Relaxed structures from a DFT study of these cases:
- an O vacancy with added 2 H near the interface of amorphous HfO2 on amorphous In2O3
- an O vacancy near the interface of amorphous HfO2 on amorphous In2O3

They can include metastable forms and reference structures, such as a clean host or a free molecule. Learned potentials proposed many of the starting structures, and made any amorphous part.

A periodic cell (H2Hf40In52O157, charge +2), relaxed in r2SCAN:
251
Lattice="11 0 0 0 11 0 0 0 26.2338" pbc="T T T"
O 10.863 9.444 0.019
O 9.512 7.076 0.248
Hf 7.717 8.086 0.231
O 5.83 9.426 0.261
O 0.031 4.537 0.388
Hf 5.598 5.455 0.365
O 3.898 6.414 0.507
O 1.041 0.788 0.588
In 1.806 5.688 0.643
In 9.826 0.207 0.659
O 7.726 0.845 0.752
O 2.735 3.662 0.988
O 2.795 9.658 1.125
In 5.73 0.31 1.411
In 0.771 2.883 1.421
In 4.299 8.253 1.429
O 3.785 1.25 1.603
O 6.5 7.114 1.615
O 8.662 9.294 1.667
O 9.896 1.974 1.898
In 10.732 8.316 1.934
In 7.926 2.867 2.08
O 5.587 4.569 2.13
O 1.544 7.269 2.088
In 2.125 0.135 2.472
O 6.106 1.986 2.646
In 4.19 3.041 2.723
O 1.027 4.764 2.879
O 8.275 4.757 2.961
O 0.197 10.175 3.071
O 5.628 10.136 3.231
O 1.378 1.95 3.288
O 4.269 7.476 3.401
In 7.505 9.185 3.359
In 6.516 5.914 3.469
In 10.156 5.321 3.624
In 2.365 6.435 3.812
O 10.059 7.446 3.762
In 10.283 1.432 3.928
O 8.246 2.025 4.115
O 3.506 4.498 4.182
O 7.185 7.561 4.494
O 2.681 10.552 4.505
In 6.339 0.945 4.59
O 4.354 1.985 4.661
In 1.582 3.602 4.664
O 10.443 3.42 4.763
In 4.237 9.035 4.853
O 7.909 10.453 4.935
In 0.794 9.583 5.049
O 2.245 8.043 5.288
O 6.426 4.987 5.423
In 8.305 3.564 5.573
O 1.28 5.583 5.565
O 10.714 0.465 5.695
O 9.229 5.475 5.668
In 8.971 7.505 5.67
In 4.8 3.702 5.83
In 3.204 0.857 6.144
O 6.688 2.369 6.249
O 5.097 10.667 6.164
O 1.838 2.551 6.442
O 10.367 8.893 6.478
O 4.618 7.894 6.638
In 8.99 10.546 6.672
In 10.769 4.941 7.01
In 2.631 6.731 7.005
In 6.022 6.325 7.147
O 4.181 5.184 7.245
O 7.577 7.885 7.182
O 9.635 3.108 7.429
In 0.33 1.586 7.529
O 4.208 2.319 7.478
O 1.879 10.883 7.606
In 6 1.357 7.907
In 5.719 9.318 7.872
O 1.569 5.026 8.139
O 7.402 10.751 8.088
O 10.076 6.47 8.281
O 10.12 0.113 8.397
In 2.966 3.608 8.537
O 7.284 5.135 8.595
O 1.699 7.704 8.585
In 0.377 9.282 8.569
O 4.707 10.934 9.026
In 8.266 7.167 9.081
O 5.945 7.633 9.109
In 8.697 3.504 9.339
O 1.505 2.163 9.36
In 2.662 0.341 9.595
O 6.627 2.368 9.636
In 0.689 6.084 9.699
O 9.561 8.86 9.678
O 10.441 4.384 9.985
In 8.624 10.812 9.981
O 4.04 4.168 10.19
In 6.031 4.477 10.178
O 1.33 9.997 10.439
O 9.333 1.818 10.632
In 5.576 0.807 10.885
O 6.673 10.001 10.875
In 0.356 2.896 11.07
O 7.917 7.312 11.183
In 5.674 8.001 11.155
O 7.829 4.275 11.306
O 3.569 7.437 11.255
O 3.594 1.1 11.351
O 1.664 4.729 11.541
O 0.462 7.156 11.451
O 5.725 5.896 11.737
In 9.688 8.285 11.785
In 1.993 8.613 11.836
In 3.643 5.421 11.933
O 9.036 10.309 12.038
In 8.269 2.59 12.409
O 6.709 1.2 12.544
O 0.968 1.619 12.738
In 7.662 5.879 12.74
O 10.231 3.697 12.873
In 0.227 5.532 12.944
In 3.052 2.246 13.01
O 4.447 3.717 13.112
O 5.824 8.664 13.191
In 7.19 10.249 13.188
In 10.487 0.031 13.294
O 0.183 9.075 13.266
O 9.498 6.81 13.403
O 3.115 9.097 13.537
O 9.249 1.585 14.006
O 7.203 3.529 14.173
O 1.597 3.989 14.235
O 3.953 6.097 14.167
O 3.65 1.054 14.616
Hf 0.124 2.707 14.57
O 6.674 6.066 14.576
O 8.689 9.319 14.641
Hf 4.518 8.107 14.681
In 2.225 10.494 14.75
Hf 5.399 4.345 14.776
O 0.756 6.452 14.789
O 0.49 0.62 15.127
Hf 10.395 8.052 15.085
O 6.856 0.362 15.19
Hf 2.426 5.542 15.515
Hf 7.924 2.217 15.586
O 9.685 3.651 15.647
O 1.146 8.918 15.647
O 3.583 3.849 15.928
O 6.138 8.467 15.863
O 3.801 9.79 16.081
Hf 4.918 0.618 16.195
O 9.163 6.535 16.242
O 5.889 2.619 16.259
O 3.316 7.227 16.319
Hf 7.091 6.852 16.456
Hf 8.059 10.075 16.456
O 9.122 0.833 16.572
O 0.923 2.529 16.618
O 5.665 5.356 16.7
O 9.996 9.322 16.836
Hf 0.054 0.865 17.344
Hf 9.371 4.769 17.257
Hf 2.241 8.62 17.261
O 8.048 3.231 17.452
O 1.876 5.12 17.454
Hf 2.642 3.158 17.605
O 6.186 10.713 17.576
O 3.671 1.168 17.66
O 7.836 8.378 17.748
O 1.429 10.517 17.857
Hf 6.252 3.979 17.96
O 0.633 7.513 18.055
O 7.63 5.602 18.24
O 4.422 3.458 18.599
O 10.641 4.53 18.756
Hf 9.902 8.643 18.776
O 8.521 10.377 18.776
O 10.104 1.599 19.037
O 1.576 1.818 19.037
O 2.97 9.044 19.129
Hf 6.631 9.561 19.089
O 5.822 7.716 19.198
Hf 1.104 5.943 19.296
Hf 2.852 0.155 19.357
H 3.052 6.566 19.662
O 2.184 4.103 19.755
O 9.02 7.225 19.88
O 6.221 4.372 20.11
Hf 0.212 2.968 20.161
Hf 7.134 6.368 20.224
O 10.508 9.904 20.241
O 4.896 10.112 20.236
Hf 8.983 0.553 20.411
Hf 4.139 8.053 20.525
O 3.937 1.511 20.614
O 7.202 1.704 20.6
Hf 4.388 3.448 20.593
O 0.481 7.432 20.614
H 2.428 4.431 20.682
O 7.293 10.16 21.018
O 0.282 4.913 21.185
O 1.92 10.785 21.223
O 8.474 5.091 21.25
O 9.583 2.468 21.353
O 5.451 6.784 21.436
Hf 5.719 0.569 21.613
Hf 0.845 9.102 21.723
Hf 7.511 3.424 21.817
Hf 9.889 6.512 21.844
O 3.267 4.554 21.876
O 1.139 2.469 21.965
O 7.818 7.522 22.009
O 2.789 8.091 22.002
O 5.457 2.703 22.218
O 9.349 0.097 22.377
O 10.022 8.504 22.635
O 4.231 10.94 22.797
Hf 2.45 1.032 22.893
Hf 8.085 9.512 22.89
Hf 1.294 4.41 23.048
O 6.415 4.795 23.052
O 0.688 6.451 23.168
Hf 10.203 1.752 23.326
Hf 6.442 6.801 23.368
O 6.798 0.27 23.478
O 8.211 2.756 23.537
Hf 4.432 4.378 23.633
O 6.14 8.833 23.577
O 2.997 2.795 23.826
O 1.161 9.029 23.819
O 0.796 0.594 23.863
O 9.268 6.24 23.891
O 4.529 6.425 23.893
O 10.752 3.637 24.005
Hf 2.609 7.295 23.987
O 2.532 5.199 24.438
Hf 5.019 10.255 24.576
Hf 10.482 7.842 24.692
O 8.571 8.956 24.798
O 3.122 0.406 24.919
O 3.521 8.881 24.916
O 9.343 1.079 25.034
Hf 7.428 1.773 25.145
In 9.406 4.774 25.39
O 6.876 6.52 25.38
O 5.031 3.859 25.483
O 5.497 1.09 25.579
O 1.284 7.313 25.597
Hf 1.777 10.056 25.602
In 3.574 2.222 25.898
O 7.846 3.581 26.2

A periodic cell (H2Hf40In52O157, charge +2), relaxed in r2SCAN:
251
Lattice="11 0 0 0 11 0 0 0 26.2338" pbc="T T T"
O 7.739 3.743 0.031
Hf 7.693 8.143 0.237
O 9.508 7.183 0.261
O 5.765 9.433 0.301
O 10.993 4.572 0.385
Hf 5.745 5.371 0.367
In 1.854 5.66 0.419
O 4.003 6.324 0.46
O 0.99 0.82 0.598
In 9.772 0.264 0.661
O 7.652 0.949 0.766
O 2.693 3.672 0.992
O 2.741 9.659 1.113
In 4.2 8.198 1.308
In 5.666 0.313 1.444
In 0.719 2.921 1.442
O 3.722 1.26 1.623
O 6.603 7.053 1.595
O 8.631 9.412 1.624
O 9.848 2.013 1.944
In 10.757 8.289 1.854
O 1.579 7.18 1.955
In 7.858 2.874 2.104
O 5.603 4.537 2.155
In 2.071 0.142 2.472
O 6.057 1.97 2.698
In 4.171 3.042 2.724
O 0.942 4.701 2.907
O 0.213 10.096 3.038
O 8.172 4.692 3.195
O 1.297 1.935 3.316
O 4.318 7.429 3.318
In 7.514 9.261 3.326
O 5.61 10.165 3.274
In 6.314 6.03 3.479
In 10.114 5.341 3.61
In 2.36 6.388 3.7
O 10.02 7.447 3.673
In 10.233 1.485 3.999
O 8.206 2.014 4.133
O 3.48 4.514 4.144
O 7.125 7.647 4.453
O 2.671 10.556 4.508
In 6.312 0.946 4.641
O 4.302 2.014 4.68
In 1.581 3.576 4.655
In 4.25 9.033 4.782
O 10.402 3.457 4.909
O 7.935 10.463 4.943
In 0.79 9.561 5.016
O 2.261 8.014 5.149
In 8.122 3.737 5.362
O 6.319 5.085 5.416
O 1.272 5.592 5.501
In 8.91 7.57 5.572
O 10.729 0.452 5.713
O 9.192 5.551 5.679
In 4.758 3.711 5.848
O 5.098 10.685 6.127
In 3.208 0.852 6.159
O 6.657 2.46 6.248
O 1.842 2.55 6.448
O 10.366 8.856 6.449
O 4.598 7.927 6.599
In 9.009 10.537 6.691
In 10.773 4.827 6.843
In 2.619 6.718 6.875
O 4.119 5.208 7.205
In 5.964 6.356 7.203
O 7.59 7.921 7.151
O 4.212 2.319 7.506
In 0.345 1.592 7.579
O 1.905 10.887 7.634
O 9.807 3.116 7.66
In 5.727 9.396 7.814
In 6.056 1.449 7.973
O 1.51 4.978 8.081
O 7.426 10.811 8.065
O 10.143 0.092 8.426
O 1.582 7.676 8.39
In 2.946 3.61 8.545
O 9.841 5.978 8.482
O 7.226 5.176 8.594
In 0.461 9.383 8.555
O 4.753 10.945 9.032
In 8.215 7.227 9.051
O 5.946 7.725 9.06
O 1.549 2.111 9.399
In 9.062 3.965 9.432
In 0.654 6.151 9.537
In 2.76 0.329 9.633
O 9.656 8.801 9.634
O 6.551 2.316 9.772
In 8.675 10.859 10.035
O 4.098 4.33 10.055
In 6.118 4.369 10.191
O 1.45 9.923 10.42
O 10.778 4.479 10.527
O 9.449 1.85 10.632
O 6.774 10.09 10.838
In 5.592 0.835 10.988
In 5.789 8.061 11.107
In 0.457 2.561 11.195
O 7.947 7.342 11.155
O 7.975 4.28 11.287
O 3.686 7.466 11.29
O 3.607 1.126 11.421
O 0.633 7.026 11.394
O 5.824 5.918 11.64
In 9.779 8.226 11.7
O 2.031 4.164 11.872
In 3.767 5.417 11.857
In 2.044 8.553 11.871
O 9.116 10.249 12.118
In 8.421 2.577 12.431
O 6.825 1.254 12.595
In 0.267 5.264 12.648
In 7.63 5.844 12.761
O 1.122 1.296 12.981
In 3.065 2.541 12.976
O 10.388 3.429 12.954
O 4.762 3.706 13.025
O 5.923 8.794 13.116
O 9.529 6.644 13.216
O 0.215 8.876 13.249
In 7.282 10.344 13.276
O 3.119 9.015 13.599
In 10.377 10.744 13.718
O 3.881 5.972 13.999
O 9.306 1.52 14.118
O 7.394 3.76 14.195
O 1.697 3.748 14.408
In 2.43 10.788 14.357
O 3.89 1.244 14.504
O 0.781 6.225 14.481
O 6.408 6.298 14.482
Hf 4.708 7.873 14.468
Hf 0.204 2.529 14.753
Hf 5.444 4.354 14.776
Hf 10.387 7.678 14.883
O 8.934 9.376 14.857
O 0.636 0.354 15.329
O 7.001 0.418 15.258
Hf 2.432 5.484 15.418
Hf 8.067 2.383 15.64
O 9.836 3.722 15.717
O 3.688 3.922 15.932
O 0.92 8.465 15.892
O 5.997 8.477 15.873
O 8.979 6.525 15.95
O 3.7 10.038 15.998
O 3.459 7.203 16.119
Hf 5.007 0.756 16.162
O 6.007 2.685 16.239
Hf 7.056 6.961 16.507
Hf 8.211 10.285 16.64
O 9.253 1.027 16.664
O 1 2.358 16.69
O 5.783 5.38 16.698
Hf 2.491 8.745 16.898
Hf 9.484 4.963 17.301
O 1.827 5.159 17.341
O 10.173 9.807 17.328
Hf 0.176 0.633 17.541
O 8.137 3.365 17.49
O 6.157 10.716 17.542
O 3.711 1.243 17.641
Hf 2.637 3.176 17.609
O 7.928 8.466 17.703
Hf 6.341 4.061 18.014
O 10.621 6.735 18.065
O 1.697 10.201 18.184
O 7.719 5.715 18.299
O 4.478 3.509 18.518
O 10.691 4.266 18.723
O 2.402 7.656 18.807
Hf 9.894 8.558 18.891
O 8.268 10.489 18.908
O 1.549 1.675 19.026
O 10.134 1.498 19.121
O 5.83 7.594 19.054
Hf 6.473 9.535 19.07
Hf 1.059 5.801 19.194
H 1.769 8.255 19.241
Hf 2.975 0.289 19.39
O 2.189 3.956 19.583
O 4.381 9.727 19.659
H 3.724 5.877 19.813
Hf 0.254 2.914 20.14
O 6.168 4.465 20.144
O 8.747 7.509 20.099
Hf 7.08 6.418 20.281
Hf 4.052 7.726 20.34
O 10.419 9.973 20.315
Hf 8.909 0.62 20.431
O 0.353 7.572 20.397
Hf 4.155 3.725 20.474
O 4.014 1.633 20.599
O 7.182 1.821 20.677
O 0.279 4.973 21.094
O 6.854 10.201 21.075
O 8.492 5.162 21.233
O 1.934 10.801 21.211
O 9.577 2.523 21.383
O 5.441 6.955 21.455
Hf 0.788 9.174 21.689
Hf 5.688 0.855 21.769
Hf 7.473 3.549 21.837
Hf 9.853 6.588 21.838
O 2.708 8.066 21.792
O 1.168 2.505 21.971
O 3.182 4.661 21.975
O 7.769 7.54 22.213
O 5.378 2.886 22.27
O 9.169 0.154 22.409
O 9.975 8.57 22.632
O 4.192 10.961 22.758
Hf 2.379 1.059 22.902
Hf 1.292 4.476 22.933
Hf 7.979 9.54 22.891
O 6.402 4.93 23.047
O 0.724 6.56 22.999
Hf 10.13 1.814 23.331
Hf 6.304 6.906 23.439
O 6.705 0.445 23.56
O 8.152 2.899 23.591
Hf 4.41 4.384 23.607
O 6.097 8.937 23.676
O 0.702 0.629 23.837
O 3 2.798 23.85
O 4.404 6.461 23.824
O 1.161 9.105 23.752
O 9.39 6.27 23.916
Hf 2.537 7.344 23.867
O 10.75 3.674 23.955
O 2.414 5.243 24.471
Hf 4.931 10.319 24.592
Hf 10.432 7.932 24.67
O 8.532 9.034 24.787
O 3.048 0.425 24.906
O 3.477 8.893 24.897
O 9.262 1.209 25.074
Hf 7.33 1.867 25.17
In 9.407 4.741 25.328
O 6.882 6.573 25.361
O 5.045 3.843 25.463
O 1.254 7.399 25.524
O 5.412 1.112 25.644
Hf 1.73 10.06 25.593
In 3.516 2.245 25.902
O 10.82 9.509 26.218

A periodic cell (H2Hf40In52O157, charge +2), relaxed in r2SCAN:
251
Lattice="11 0 0 0 11 0 0 0 26.2338" pbc="T T T"
O 10.871 9.465 0.016
O 5.85 9.456 0.243
Hf 5.52 5.506 0.326
O 9.534 7.132 0.282
Hf 7.727 8.114 0.256
O 0.003 4.535 0.384
O 3.833 6.473 0.533
In 9.833 0.221 0.647
O 1.056 0.806 0.574
O 7.738 0.841 0.737
In 1.767 5.695 0.704
O 2.728 3.672 0.99
O 2.803 9.676 1.141
In 5.739 0.336 1.392
In 0.768 2.882 1.4
In 4.328 8.293 1.461
O 3.792 1.268 1.592
O 6.441 7.195 1.632
O 8.662 9.32 1.69
O 9.899 1.979 1.893
In 10.718 8.346 1.943
In 7.936 2.889 2.051
O 5.567 4.617 2.091
O 1.519 7.303 2.124
In 2.134 0.156 2.477
O 6.113 2.02 2.624
In 4.196 3.071 2.7
O 1.02 4.787 2.863
O 8.264 4.784 2.932
O 0.193 10.209 3.074
O 5.613 10.162 3.217
O 1.373 1.967 3.28
In 6.5 5.936 3.449
O 4.256 7.501 3.431
In 7.481 9.202 3.367
In 10.143 5.339 3.602
In 2.361 6.468 3.827
O 10.056 7.463 3.774
In 10.281 1.448 3.925
O 8.246 2.054 4.104
O 3.506 4.515 4.17
O 7.179 7.57 4.494
O 2.671 10.575 4.512
In 6.338 0.975 4.575
O 4.357 2.002 4.648
In 1.587 3.616 4.645
O 10.448 3.443 4.762
In 4.223 9.059 4.872
O 7.894 10.479 4.936
In 0.781 9.603 5.048
O 2.232 8.071 5.312
O 6.419 5.001 5.409
In 8.297 3.581 5.57
O 1.295 5.596 5.56
O 10.704 0.486 5.699
O 9.22 5.487 5.652
In 8.969 7.518 5.665
In 4.793 3.719 5.821
In 3.202 0.879 6.145
O 6.689 2.381 6.248
O 5.088 10.683 6.17
O 1.836 2.567 6.432
O 10.357 8.913 6.482
O 4.611 7.91 6.65
In 8.981 10.564 6.673
In 10.774 4.944 6.973
In 2.632 6.748 7.011
In 6.021 6.339 7.139
O 4.179 5.199 7.243
O 7.574 7.897 7.175
O 9.644 3.127 7.441
In 0.331 1.602 7.529
O 4.209 2.338 7.474
O 1.878 10.905 7.62
In 6 1.375 7.912
In 5.713 9.338 7.876
O 1.559 5.03 8.134
O 7.397 10.764 8.092
O 10.059 6.45 8.263
O 10.115 0.133 8.4
In 2.968 3.626 8.537
O 7.287 5.144 8.596
O 1.685 7.716 8.584
In 0.386 9.316 8.565
O 4.707 10.958 9.039
In 8.264 7.179 9.07
O 5.951 7.651 9.104
O 1.506 2.179 9.362
In 8.717 3.527 9.355
In 2.666 0.363 9.615
O 6.636 2.375 9.642
In 0.666 6.098 9.673
O 9.569 8.868 9.669
In 8.624 10.824 9.986
O 10.44 4.411 10.057
O 4.049 4.177 10.186
In 6.04 4.476 10.176
O 1.339 10.005 10.448
O 9.344 1.829 10.642
In 5.577 0.832 10.903
O 6.673 10.019 10.88
In 0.371 2.886 11.085
In 5.68 8.018 11.144
O 7.927 7.32 11.172
O 3.579 7.443 11.249
O 7.829 4.272 11.327
O 3.595 1.131 11.373
O 0.471 7.142 11.441
O 1.695 4.695 11.575
O 5.733 5.914 11.714
In 9.699 8.285 11.768
In 2 8.606 11.834
In 3.663 5.423 11.935
O 9.045 10.306 12.041
In 8.291 2.594 12.436
O 6.729 1.207 12.554
O 0.977 1.59 12.746
In 7.649 5.894 12.731
O 10.252 3.676 12.903
In 0.224 5.515 12.914
In 3.054 2.288 13.041
O 4.503 3.714 13.116
O 5.862 8.652 13.19
O 0.191 9.053 13.248
In 7.208 10.256 13.196
In 10.512 0.015 13.289
O 9.496 6.801 13.392
O 3.144 9.082 13.536
O 9.276 1.56 14.024
O 3.954 6.088 14.139
O 7.239 3.507 14.215
O 1.656 3.907 14.234
O 3.692 1.056 14.623
Hf 0.145 2.673 14.593
O 6.662 6.059 14.571
O 8.701 9.282 14.649
Hf 4.559 8.069 14.659
In 2.27 10.501 14.722
Hf 5.426 4.312 14.804
O 0.759 6.4 14.764
O 0.526 0.581 15.139
Hf 10.379 8.001 15.06
O 6.895 0.338 15.199
Hf 2.447 5.498 15.491
Hf 7.961 2.193 15.618
O 1.161 8.867 15.595
O 9.715 3.624 15.674
O 3.622 3.857 15.944
O 6.145 8.432 15.878
O 3.804 9.772 16.099
Hf 4.946 0.632 16.214
O 9.185 6.505 16.239
O 5.922 2.586 16.285
O 3.359 7.189 16.3
Hf 7.117 6.824 16.461
Hf 8.093 10.049 16.47
O 9.171 0.794 16.587
O 0.945 2.502 16.636
O 5.719 5.327 16.724
O 10.023 9.249 16.837
Hf 2.251 8.594 17.146
Hf 9.406 4.747 17.285
Hf 0.108 0.833 17.369
O 1.877 5.134 17.426
O 8.081 3.209 17.485
O 6.22 10.698 17.564
O 3.705 1.137 17.694
Hf 2.639 3.173 17.661
O 7.836 8.344 17.772
O 1.496 10.457 17.861
Hf 6.288 3.963 18.012
O 0.738 7.511 18.128
O 7.673 5.591 18.269
O 4.458 3.425 18.579
O 10.682 4.515 18.767
Hf 9.946 8.604 18.79
O 8.543 10.341 18.783
O 10.128 1.579 19.032
O 1.567 1.73 19.02
Hf 6.636 9.552 19.087
O 5.834 7.709 19.281
O 2.817 8.899 19.292
Hf 2.866 0.173 19.382
Hf 1.233 5.826 19.361
H 1.946 8.507 19.509
O 2.24 3.996 19.648
H 3.209 6.524 19.786
O 9.106 7.173 19.899
O 6.17 4.424 20.127
O 4.822 10.126 20.139
Hf 0.269 2.95 20.156
Hf 7.177 6.353 20.242
O 10.538 9.868 20.246
Hf 8.988 0.558 20.397
O 7.211 1.708 20.575
Hf 4.204 3.546 20.564
O 3.85 1.552 20.661
O 0.617 7.432 20.654
Hf 4.239 7.99 20.693
O 7.236 10.166 21.008
O 0.328 4.909 21.164
O 1.93 10.745 21.232
O 9.614 2.454 21.331
O 8.488 5.075 21.273
O 5.503 6.734 21.534
Hf 5.684 0.618 21.581
Hf 7.481 3.421 21.807
Hf 0.852 9.096 21.803
Hf 9.931 6.496 21.851
O 1.17 2.454 21.955
O 3.281 4.651 21.953
O 7.845 7.531 21.993
O 2.839 8.069 22.102
O 5.42 2.734 22.179
O 9.346 0.081 22.351
O 10.033 8.491 22.654
O 4.242 10.896 22.764
Hf 2.48 1.03 22.876
Hf 8.074 9.515 22.876
Hf 1.37 4.417 23.013
O 6.473 4.769 23.107
O 0.668 6.423 23.209
Hf 10.228 1.747 23.294
O 6.785 0.27 23.442
Hf 6.565 6.762 23.44
O 8.226 2.731 23.502
Hf 4.475 4.371 23.625
O 6.146 8.8 23.568
O 0.812 0.56 23.818
O 3.017 2.791 23.821
O 9.207 6.24 23.887
O 1.174 8.996 23.872
O 10.788 3.62 23.966
O 4.635 6.397 24.037
Hf 2.653 7.266 24.073
O 2.559 5.192 24.459
Hf 5.037 10.247 24.563
Hf 10.484 7.83 24.722
O 8.55 8.943 24.788
O 3.14 0.405 24.897
O 9.362 1.059 25.004
O 3.54 8.882 24.953
Hf 7.447 1.756 25.122
In 9.426 4.705 25.314
O 5.028 3.854 25.512
O 6.935 6.5 25.453
O 5.509 1.09 25.555
O 1.275 7.289 25.629
Hf 1.793 10.071 25.613
In 3.576 2.231 25.887
O 7.891 3.531 26.163

A periodic cell (H2Hf40In52O157, charge +2), relaxed in r2SCAN:
251
Lattice="11 0 0 0 11 0 0 0 26.2338" pbc="T T T"
O 5.897 9.431 0.198
Hf 5.442 5.513 0.277
O 9.611 7.159 0.323
Hf 7.761 8.097 0.34
O 0.037 4.542 0.362
In 9.866 0.23 0.644
O 1.069 0.799 0.552
O 3.791 6.504 0.614
O 7.762 0.791 0.728
In 1.757 5.733 0.771
O 2.747 3.679 0.959
O 2.825 9.679 1.11
In 5.753 0.32 1.369
In 0.795 2.884 1.378
In 4.352 8.315 1.533
O 3.804 1.265 1.567
O 6.391 7.262 1.675
O 8.673 9.307 1.737
O 9.914 1.995 1.872
In 7.941 2.889 2.048
O 5.554 4.611 2.046
In 10.718 8.36 1.959
O 1.522 7.356 2.162
In 2.149 0.153 2.458
O 6.121 2.003 2.607
In 4.198 3.067 2.68
O 1.025 4.818 2.846
O 8.259 4.798 2.905
O 0.19 10.234 3.054
O 5.569 10.114 3.158
O 1.393 1.976 3.254
In 6.475 5.918 3.435
In 7.436 9.175 3.387
O 4.245 7.484 3.491
In 10.135 5.345 3.605
O 10.073 7.467 3.801
In 10.29 1.451 3.901
In 2.348 6.478 3.857
O 8.249 2.052 4.091
O 3.501 4.506 4.159
O 7.189 7.53 4.501
O 2.653 10.571 4.498
In 6.327 0.982 4.565
O 4.355 1.994 4.63
In 1.582 3.621 4.634
O 10.448 3.444 4.719
In 4.189 9.054 4.907
O 7.847 10.477 4.933
In 0.76 9.608 5.043
O 2.205 8.081 5.345
O 6.413 4.985 5.396
In 8.298 3.568 5.571
O 1.288 5.588 5.567
O 10.68 0.485 5.68
O 9.223 5.47 5.659
In 8.969 7.501 5.684
In 4.781 3.716 5.811
In 3.187 0.878 6.133
O 6.683 2.37 6.239
O 5.066 10.675 6.159
O 1.817 2.559 6.414
O 10.336 8.922 6.481
O 4.596 7.905 6.675
In 8.957 10.568 6.662
In 10.767 4.945 7.001
In 2.625 6.746 7.035
In 6.016 6.332 7.132
O 4.175 5.193 7.238
O 7.561 7.889 7.179
O 9.629 3.118 7.418
In 0.319 1.594 7.52
O 4.193 2.338 7.458
O 1.86 10.902 7.603
In 5.981 1.371 7.902
In 5.7 9.329 7.896
O 1.561 5.035 8.139
O 7.377 10.761 8.084
O 10.059 6.473 8.265
O 10.094 0.131 8.388
In 2.961 3.62 8.542
O 7.275 5.138 8.589
O 1.674 7.717 8.6
In 0.357 9.302 8.565
O 4.685 10.956 9.025
In 8.25 7.174 9.08
O 5.941 7.638 9.116
In 8.686 3.508 9.34
O 1.491 2.178 9.351
In 2.642 0.357 9.604
O 6.614 2.376 9.629
In 0.668 6.091 9.695
O 9.543 8.87 9.671
O 10.427 4.391 9.993
In 8.605 10.822 9.982
O 4.033 4.178 10.192
In 6.022 4.487 10.175
O 1.313 10.007 10.439
O 9.319 1.827 10.633
In 5.557 0.823 10.891
O 6.652 10.012 10.867
In 0.346 2.897 11.073
O 7.908 7.317 11.18
In 5.656 8.011 11.16
O 7.815 4.272 11.314
O 3.553 7.441 11.251
O 3.576 1.129 11.357
O 0.443 7.158 11.445
O 1.659 4.731 11.538
O 5.715 5.907 11.727
In 9.673 8.293 11.779
In 1.978 8.618 11.837
In 3.64 5.426 11.947
O 9.022 10.317 12.036
In 8.262 2.591 12.427
O 6.702 1.201 12.542
O 0.951 1.613 12.734
In 7.642 5.884 12.734
O 10.223 3.698 12.886
In 0.214 5.531 12.927
In 3.035 2.266 13.035
O 4.458 3.72 13.122
O 5.817 8.666 13.197
In 7.181 10.253 13.191
In 10.485 0.027 13.292
O 0.166 9.067 13.254
O 9.48 6.804 13.397
O 3.102 9.103 13.535
O 9.251 1.578 14.017
O 7.204 3.491 14.197
O 1.623 3.948 14.218
O 3.944 6.109 14.16
O 3.647 1.062 14.631
Hf 0.121 2.701 14.577
O 6.673 6.027 14.579
O 8.677 9.303 14.631
Hf 4.506 8.116 14.693
Hf 5.402 4.313 14.804
O 0.743 6.42 14.775
In 2.231 10.489 14.774
O 0.492 0.614 15.13
Hf 10.37 8.02 15.062
O 6.86 0.347 15.195
Hf 2.432 5.521 15.499
Hf 7.932 2.201 15.617
O 1.123 8.89 15.627
O 9.686 3.629 15.679
O 3.597 3.868 15.945
O 6.152 8.434 15.864
O 3.814 9.777 16.071
Hf 4.92 0.617 16.203
O 5.902 2.604 16.284
O 9.162 6.501 16.252
O 3.308 7.221 16.317
Hf 7.1 6.815 16.453
Hf 8.05 10.043 16.455
O 9.131 0.79 16.581
O 0.93 2.536 16.621
O 5.688 5.338 16.729
O 9.961 9.225 16.827
Hf 0.075 0.868 17.341
Hf 9.387 4.751 17.297
Hf 2.164 8.557 17.254
O 1.863 5.14 17.435
O 8.055 3.221 17.491
O 6.194 10.685 17.567
O 3.684 1.139 17.684
Hf 2.624 3.178 17.654
O 7.791 8.332 17.785
O 1.43 10.484 17.808
Hf 6.266 3.982 18.016
O 0.634 7.463 18.122
O 7.647 5.599 18.296
O 4.452 3.405 18.586
O 10.664 4.505 18.785
Hf 9.899 8.586 18.77
O 8.518 10.338 18.773
O 10.106 1.577 19.03
O 1.547 1.732 19.001
O 2.892 9.016 19.131
Hf 6.624 9.538 19.085
Hf 2.845 0.142 19.33
O 5.794 7.687 19.348
Hf 1.212 5.827 19.363
H 3.146 6.541 19.638
O 2.236 3.99 19.654
O 9.045 7.181 19.906
Hf 0.271 2.936 20.149
O 6.119 4.472 20.158
O 10.513 9.841 20.235
O 4.849 10.165 20.153
Hf 7.167 6.354 20.292
Hf 9 0.525 20.385
Hf 4.045 8.114 20.474
O 7.217 1.68 20.557
Hf 4.186 3.512 20.563
O 3.831 1.526 20.697
O 0.541 7.36 20.686
O 7.251 10.12 21.012
O 0.347 4.87 21.19
O 8.525 5.028 21.21
O 1.936 10.717 21.217
O 9.619 2.422 21.339
Hf 5.688 0.6 21.575
O 5.418 6.986 21.693
Hf 0.847 9.065 21.744
Hf 7.52 3.382 21.773
Hf 9.936 6.457 21.844
O 1.182 2.43 21.948
O 3.336 4.684 21.936
O 7.869 7.446 22.029
O 2.817 8.035 22.047
O 5.455 2.722 22.188
O 9.357 0.047 22.346
H 5.564 7.804 22.263
O 10.037 8.462 22.672
Hf 2.512 1.006 22.843
O 4.267 10.858 22.758
Hf 8.088 9.479 22.856
Hf 1.393 4.383 23.01
O 6.518 4.824 22.998
Hf 10.253 1.704 23.283
O 0.597 6.36 23.276
O 6.808 0.189 23.449
O 8.221 2.714 23.495
O 6.141 8.691 23.51
Hf 4.529 4.384 23.607
Hf 6.842 6.663 23.671
O 0.844 0.528 23.802
O 3.032 2.794 23.791
O 1.198 8.949 23.838
O 9.117 6.173 23.901
O 10.818 3.572 23.973
Hf 2.684 7.273 24.059
O 4.851 6.319 24.298
O 2.645 5.225 24.378
Hf 5.075 10.202 24.552
Hf 10.511 7.794 24.728
O 8.463 8.776 24.76
O 3.168 0.385 24.874
O 3.567 8.862 24.922
O 9.377 1.001 24.976
Hf 7.467 1.705 25.114
In 9.448 4.631 25.313
O 5.529 1.054 25.538
O 5.065 3.804 25.484
O 7.109 6.339 25.649
O 1.325 7.289 25.617
Hf 1.806 10.06 25.579
In 3.595 2.216 25.858
O 7.947 3.443 26.157
O 10.868 9.47 26.194
